Relaxed surfaces of BeMgTe2 (I-42d)

Miller indices refer to the conventional cell with roughly a = 6.0 Å, c = 11.8 Å. A slab's termination, or an adsorbate's site, needn't be the most stable one. Unless it was free, the lattice is the bulk crystal's, which may come from another functional.

A (110) slab (6 Be, 6 Mg and 12 Te atoms), relaxed in r2SCAN+rVV10:
24
Lattice="7.2723 0 0 -2.1039 6.9613 0 0 0 25.54" pbc="T T F"
Te -1.016 5.937 6.997
Te 3.828 2.865 7.373
Mg 3.402 0.188 7.795
Be 5.991 3.757 7.863
Te 0.286 2.686 9.317
Mg -2.035 6.865 9.4
Be 2.657 3.42 9.451
Te 2.677 5.867 9.779
Te 3.691 2.393 11.475
Mg -0.995 3.404 11.703
Be 1.587 6.896 11.739
Te -0.776 6.185 11.819
Te 2.86 6.185 13.721
Mg 2.641 3.404 13.837
Be -2.05 6.896 13.801
Te 0.055 2.393 14.065
Te -0.959 5.867 15.761
Be -0.979 3.42 16.089
Mg 1.601 6.865 16.14
Te 3.922 2.686 16.223
Mg 7.038 0.188 17.745
Be 2.354 3.757 17.677
Te 0.192 2.865 18.167
Te 2.62 5.937 18.543

A (102) slab (10 Be, 10 Mg and 20 Te atoms), relaxed in r2SCAN+rVV10:
40
Lattice="6.1308 0 0 0 16.9328 0 0 0 23.1491" pbc="T T F"
Te 1.608 4.607 7.032
Te 1.215 0.072 7.152
Te 1.818 8.542 7.188
Te 1.446 12.475 7.385
Mg 2.735 2.237 7.75
Mg 2.73 14.836 7.78
Be 2.75 6.488 7.899
Be 2.76 10.585 7.94
Te 4.681 10.751 9.327
Be 0.138 16.919 9.348
Mg 0.146 4.281 9.369
Mg 0.144 8.476 9.399
Be 0.084 12.69 9.405
Te 4.952 14.811 9.398
Te 4.752 1.943 9.577
Te 4.456 6.378 9.559
Te 1.617 0.094 11.355
Be 3.185 2.017 11.49
Mg 3.156 14.709 11.531
Te 1.891 4.13 11.575
Mg 3.156 10.483 11.618
Te 1.322 12.596 11.575
Be 3.185 6.243 11.659
Te 1.617 8.166 11.794
Te 4.456 1.882 13.59
Te 4.752 6.317 13.573
Be 0.084 12.503 13.744
Mg 0.144 16.717 13.75
Mg 0.146 3.979 13.78
Be 0.138 8.273 13.802
Te 4.952 10.382 13.751
Te 4.681 14.442 13.822
Be 2.75 1.772 15.25
Be 2.76 14.608 15.209
Mg 2.735 6.023 15.4
Mg 2.73 10.357 15.369
Te 1.446 12.718 15.764
Te 1.215 8.188 15.997
Te 1.818 16.651 15.961
Te 1.608 3.654 16.117

A (103) slab (16 Be, 16 Mg and 32 Te atoms), relaxed in r2SCAN+rVV10 with the first 22 atoms held:
64
Lattice="11.3163 0 0 3.3214 11.8031 0 0 0 27.4648" pbc="T T F"
Te 6.998 2.807 11.534
Te 8.659 8.709 11.534
Be 8.362 0.831 12.089
Be 10.023 6.733 12.089
Te 10.703 1.484 12.5
Te 12.364 7.386 12.5
Be 2.704 5.608 12.911
Be 4.365 11.51 12.911
Te 3.238 0.681 13.466
Te 4.898 6.583 13.466
Mg 6.702 4.483 13.732
Mg 8.362 10.385 13.732
Te 9.189 5.656 14.143
Te 10.849 11.558 14.143
Mg 10.699 3.358 14.554
Mg 12.36 9.26 14.554
Te 2.016 4.209 14.82
Te 3.677 10.111 14.82
Be 3.38 2.233 15.375
Be 5.041 8.135 15.375
Te 5.721 2.886 15.786
Te 7.381 8.788 15.786
Te 7.696 2.677 7.412
Te 9.455 9.205 7.358
Mg 6.57 0.176 7.727
Te 2.346 7.35 8.093
Te 0.831 1.522 8.156
Mg 10.945 7.133 8.375
Mg 9.54 1.127 8.617
Te 6.033 6.011 8.932
Be 3.711 5.779 9.232
Te 4.295 0.138 9.294
Be 5.268 11.644 9.322
Be 7.49 4.108 9.474
Be 9.168 10.023 9.598
Te 9.799 5.201 10.052
Te 11.526 11.055 10.204
Mg 13.362 8.903 10.349
Mg 11.687 3.154 10.397
Te 2.857 4.266 10.885
Te 4.515 10.064 10.917
Mg 6.079 7.687 11.132
Mg 4.388 2.003 11.314
Be 7.369 1.054 16.18
Be 8.96 6.974 16.246
Te 9.593 2.006 16.745
Te 11.242 7.927 16.709
Mg 1.717 5.836 17.119
Mg 3.352 11.653 17.174
Te 2.592 1.107 17.442
Te 4.167 7.109 17.394
Mg 5.809 4.957 17.968
Be 9.945 3.942 18.102
Mg 7.366 10.271 18.103
Te 10.02 11.38 18.079
Be 11.759 9.7 18.177
Te 8.419 5.726 18.252
Mg 5.181 1.74 18.515
Be 2.524 3.027 18.969
Be 4.302 8.868 19.075
Te 11.969 4.399 19.243
Te 13.685 10.269 19.344
Te 4.488 3.718 20.114
Te 6.158 9.422 20.282

A (001) slab (6 Be, 6 Mg and 12 Te atoms), relaxed in r2SCAN+rVV10 with the first 14 atoms held:
24
Lattice="6.1308 0 0 0 6.1308 0 0 0 31.8368" pbc="T T F"
Te 4.598 1.803 11.539
Te 1.533 4.328 11.539
Mg 0 0 12.999
Be 3.065 3.065 12.999
Te 1.803 1.533 14.459
Te 4.328 4.598 14.459
Be 3.065 0 15.918
Mg 0 3.065 15.918
Te 4.598 1.262 17.378
Te 1.533 4.868 17.378
Be 0 0 18.838
Mg 3.065 3.065 18.838
Te 1.262 1.533 20.298
Te 4.868 4.598 20.298
Be 0 0 8.479
Te 1.422 1.715 8.511
Te 4.709 4.416 8.511
Mg 3.065 0 10.042
Be 0 3.065 10.077
Mg 3.065 0 21.878
Be 0 3.065 21.887
Mg 0 0 22.593
Te 4.505 1.907 23.315
Te 1.626 4.224 23.315
